Relaxed crystal structures

CrMoO3 (P2/c), relaxed in r2SCAN+U:
{"group": "P2/c", "cell": {"a": 7.624, "b": 5.113, "c": 5.594, "beta": 95.44}, "sites": [["Mo", "4g", 0.1021, 0.749, 0.5614], ["Cr", "4g", 0.5903, 0.2489, 0.0518], ["O", "2e", 0, 0.0684, 0.75], ["O", "2f", 0.5, 0.5521, 0.25], ["O", "4g", 0.169, 0.6089, 0.9164], ["O", "4g", 0.6431, 0.0905, 0.3937]]}

CrMoO3 (P-3), relaxed in r2SCAN+U:
{"group": "P-3", "cell": {"a": 5.074, "c": 14.531}, "sites": [["Mo", "2d", "1/3", "2/3", 0.0098], ["Mo", "2d", "1/3", "2/3", 0.8082], ["Mo", "2c", 0, 0, 0.1688], ["Cr", "2c", 0, 0, 0.3596], ["Cr", "2d", "1/3", "2/3", 0.334], ["Cr", "2d", "1/3", "2/3", 0.5143], ["O", "6g", 0.3551, 0.3349, 0.0903], ["O", "6g", 0.3034, 0.9903, 0.269], ["O", "6g", 0.0285, 0.6672, 0.4234]]}
